Relaxed surfaces of Ba2HfTaO6 (Fm-3m)

Miller indices refer to the conventional cell with roughly a = 8.3 Å. A slab's termination, or an adsorbate's site, needn't be the most stable one. Unless it was free, the lattice is the bulk crystal's, which may come from another functional.

A (100) slab (6 Ba, 3 Hf, 18 O and 3 Ta atoms), relaxed in r2SCAN with the first 10 atoms held:
30
Lattice="5.8452 0 0 0 5.8452 0 0 0 26.1685" pbc="T T F"
O 2.923 2.923 12.033
O 0 0 12.104
Ba 2.923 0 12.069
Ba 0 2.923 12.069
Ta 0 0 14.135
O 1.436 1.436 14.135
O 4.409 1.436 14.135
Hf 2.923 2.923 14.135
O 1.436 4.409 14.135
O 4.409 4.409 14.135
O 0 0 7.956
Ba 2.923 0 7.951
Ba 0 2.923 7.951
O 2.923 2.923 8.031
Hf 0 0 9.96
O 1.489 1.489 9.995
O 4.356 1.489 9.995
Ta 2.923 2.923 9.971
O 1.489 4.356 9.995
O 4.356 4.356 9.995
O 0 0 16.204
O 2.923 2.923 16.238
Ba 2.923 0 16.267
Ba 0 2.923 16.267
Ta 2.923 2.923 18.148
Hf 0 0 18.191
O 1.495 1.495 18.238
O 4.351 1.495 18.238
O 1.495 4.351 18.238
O 4.351 4.351 18.238

A (100) slab (6 Ba, 3 Hf, 18 O and 3 Ta atoms), relaxed in r2SCAN:
30
Lattice="5.8452 0 0 0 5.8452 0 0 0 28.1995" pbc="T T F"
Ba 2.923 0 7.911
O 0 0 8.028
Ta 0 0 9.836
O 1.483 1.406 10.031
O 4.362 1.406 10.031
Hf 2.923 2.923 9.983
O 1.483 4.439 10.031
O 4.362 4.439 10.031
Ba 0 2.923 11.948
O 0 0 12.043
Ba 2.923 0 12.013
O 2.923 2.923 12.086
Hf 0 0 14.1
O 1.499 1.504 14.1
O 4.346 1.504 14.1
Ta 2.923 2.923 14.1
O 1.499 4.341 14.1
O 4.346 4.341 14.1
O 2.923 2.923 16.113
O 0 0 16.157
Ba 2.923 0 16.187
Ba 0 2.923 16.252
O 1.483 1.406 18.168
O 4.362 1.406 18.168
Hf 2.923 2.923 18.216
O 1.483 4.439 18.168
O 4.362 4.439 18.168
Ta 0 0 18.363
O 0 0 20.172
Ba 2.923 0 20.288

A (111) slab (12 Ba, 6 Hf, 36 O and 6 Ta atoms), relaxed in r2SCAN:
60
Lattice="5.8452 0 0 0 10.1241 0 0 0 30.1177" pbc="T T F"
Hf 0 10.123 8.249
Ba 0 3.652 8.847
Ba 2.923 7.956 8.818
O 1.494 0.841 9.115
O 4.351 0.841 9.115
O 0 8.363 9.061
O 2.923 3.294 9.248
O 1.393 5.927 9.276
O 4.452 5.927 9.276
Ta 2.923 1.75 10.238
Ta 0 6.699 10.273
Ba 2.923 5.028 11.341
O 2.923 0.051 11.515
O 1.476 2.491 11.465
O 4.369 2.491 11.465
O 0 5.116 11.525
O 1.421 7.637 11.48
O 4.424 7.637 11.48
Ba 0 0.007 11.571
Hf 2.923 8.447 12.635
Hf 0 3.368 12.668
O 0 1.654 13.884
Ba 2.923 1.703 13.854
O 1.484 4.215 13.898
O 4.361 4.215 13.898
Ba 0 6.734 13.865
O 2.923 6.712 13.881
O 1.434 9.292 13.91
O 4.411 9.292 13.91
Ta 0 0 15.059
Ta 2.923 5.062 15.059
O 1.434 0.832 16.208
O 4.411 0.832 16.208
O 2.923 3.412 16.237
O 1.484 5.909 16.22
O 4.361 5.909 16.22
O 0 8.47 16.233
Ba 0 3.391 16.252
Ba 2.923 8.421 16.263
Hf 0 6.756 17.45
Hf 2.923 1.678 17.482
Ba 0 10.117 18.547
O 1.421 2.487 18.638
O 4.424 2.487 18.638
O 0 5.008 18.593
O 2.923 10.073 18.603
O 1.476 7.633 18.652
O 4.369 7.633 18.652
Ba 2.923 5.096 18.777
Ta 0 3.425 19.844
Ta 2.923 8.374 19.88
O 1.393 4.197 20.842
O 4.452 4.197 20.842
O 2.923 6.831 20.87
O 1.494 9.283 21.003
O 4.351 9.283 21.003
O 0 1.761 21.056
Ba 2.923 2.168 21.3
Ba 0 6.472 21.271
Hf 0 0.002 21.868

A (210) slab (12 Ba, 6 Hf, 36 O and 6 Ta atoms), relaxed in r2SCAN:
60
Lattice="8.2663 0 0 -4.1332 9.242 0 0 0 26.9223" pbc="T T F"
Ba 6.268 0.928 8.119
O -0.004 5.67 8.085
Ba 1.977 4.261 8.821
O -0.196 2.677 8.879
O 4.346 2.743 8.989
Hf -0.03 7.321 9.016
O 2.123 7.518 8.997
O -2.192 7.29 9.237
Ta 4.116 7.369 9.342
Ba -1.943 4.545 9.56
O 8.225 0.023 9.744
O 4.2 0.077 9.843
O 3.931 5.661 10.167
Hf 0.059 1.892 10.648
Ta 4.137 1.887 10.641
O 2.146 1.922 10.735
O 6.183 1.769 10.83
O 0.049 6.602 10.854
O -0.013 3.768 11.601
O 4.199 3.516 11.772
Ba -1.972 8.428 11.759
Ba 1.979 8.411 11.764
Hf 4.109 5.502 12.363
O -2.043 5.587 12.371
Ta 0.003 5.529 12.531
O 2.013 5.536 12.533
O 0.08 0.91 12.63
O 4.107 0.851 12.624
O 4.141 7.448 13.35
Ba 2.103 2.791 13.459
Ba 6.163 2.754 13.464
O -0.008 7.34 13.572
O -0.08 4.635 14.292
O 4.159 4.694 14.299
Ta -0.003 0.016 14.391
O 6.254 0.01 14.39
Hf 4.157 0.043 14.56
O -2.09 9.2 14.551
O 4.067 2.029 15.15
Ba -2.161 6.359 15.163
Ba 2.155 6.377 15.158
O 0.013 1.777 15.321
O 2.083 3.776 16.092
O 4.084 8.185 16.068
O 6.12 3.623 16.187
Hf -0.059 3.653 16.274
Ta 4.13 3.658 16.281
O 0.202 9.126 16.755
O 4.067 5.469 17.079
O 0.041 5.522 17.179
Ba 1.943 1 17.362
Ta 0.017 7.418 17.58
O -1.941 7.497 17.685
O 3.921 2.802 17.933
O 2.01 7.269 17.925
Hf 4.163 7.466 17.906
O 0.196 2.869 18.043
Ba 6.29 1.284 18.101
Ba 1.998 4.617 18.803
O 4.137 9.117 18.838

A (110) slab (8 Ba, 4 Hf, 24 O and 4 Ta atoms), relaxed in r2SCAN:
40
Lattice="5.8452 0 0 0 8.2663 0 0 0 27.4399" pbc="T T F"
O 1.464 0 8.137
O 4.381 0 8.137
Ba 0 1.929 8.864
Ba 0 6.337 8.864
Ta 2.923 0 9.255
O 2.923 2.057 9.473
Hf 2.923 4.133 9.529
O 2.923 6.21 9.473
O 1.363 4.133 10.727
O 4.482 4.133 10.727
O 1.522 0 10.916
O 4.323 0 10.916
Hf 0 0 12.211
Ta 0 4.133 12.246
Ba 2.923 2.004 12.259
O 0 2.117 12.287
O 0 6.15 12.287
Ba 2.923 6.263 12.259
O 1.451 4.133 13.596
O 4.394 4.133 13.596
O 1.472 0 13.844
O 4.374 0 13.844
Ta 2.923 0 15.194
O 2.923 2.016 15.153
Ba 0 2.13 15.181
Hf 2.923 4.133 15.229
Ba 0 6.137 15.181
O 2.923 6.25 15.153
O 1.4 4.133 16.524
O 4.445 4.133 16.524
O 1.559 0 16.713
O 4.286 0 16.713
Hf 0 0 17.911
O 0 2.077 17.967
O 0 6.19 17.967
Ta 0 4.133 18.185
Ba 2.923 2.204 18.576
Ba 2.923 6.062 18.576
O 1.458 4.133 19.303
O 4.387 4.133 19.303

A (100) slab (12 Ba, 6 Hf, 36 O and 6 Ta atoms), relaxed in r2SCAN:
60
Lattice="5.8452 0 0 0 11.6903 0 0 0 28.2708" pbc="T T F"
Ba 2.923 0.263 8.048
Ba 0 8.963 7.992
O 2.923 9.092 8.041
O 0 11.453 7.997
Hf 0 0.138 9.933
O 1.433 7.396 9.913
O 4.412 7.396 9.913
Ta 2.923 8.796 9.888
O 1.514 1.499 10.064
O 4.332 1.499 10.064
Ta 2.923 3.102 10.069
O 1.49 4.415 10.066
O 4.355 4.415 10.066
Hf 0 5.863 10.08
O 1.491 10.219 10.117
O 4.355 10.219 10.117
Ba 2.923 0 12.031
Ba 0 2.893 12.029
O 0 5.921 12.046
Ba 2.923 5.918 12.046
O 2.923 8.705 12.04
Ba 0 8.841 12.042
O 2.923 2.774 12.059
O 0 0.045 12.168
O 1.426 4.415 14.047
O 4.419 4.415 14.047
Ta 0 0.008 14.121
Hf 2.923 2.923 14.135
Ta 0 5.837 14.15
O 1.431 7.278 14.134
O 4.414 7.278 14.134
Hf 2.923 8.768 14.135
O 1.431 10.258 14.137
O 4.414 10.258 14.137
O 1.426 1.43 14.223
O 4.419 1.43 14.223
O 0 5.801 16.103
Ba 0 2.952 16.242
O 2.923 3.071 16.212
Ba 2.923 5.845 16.24
Ba 0 8.695 16.229
O 2.923 8.83 16.231
O 0 11.615 16.225
Ba 2.923 11.617 16.225
O 1.49 1.43 18.205
O 4.355 1.43 18.205
Ta 2.923 2.744 18.202
O 1.514 4.347 18.207
O 4.332 4.347 18.207
O 1.491 7.316 18.154
O 4.355 7.316 18.154
Hf 0 11.672 18.191
Hf 0 5.707 18.338
Ta 2.923 8.739 18.383
O 1.433 10.139 18.357
O 4.412 10.139 18.357
Ba 2.923 5.582 20.223
O 2.923 8.444 20.229
O 0 6.083 20.274
Ba 0 8.572 20.278
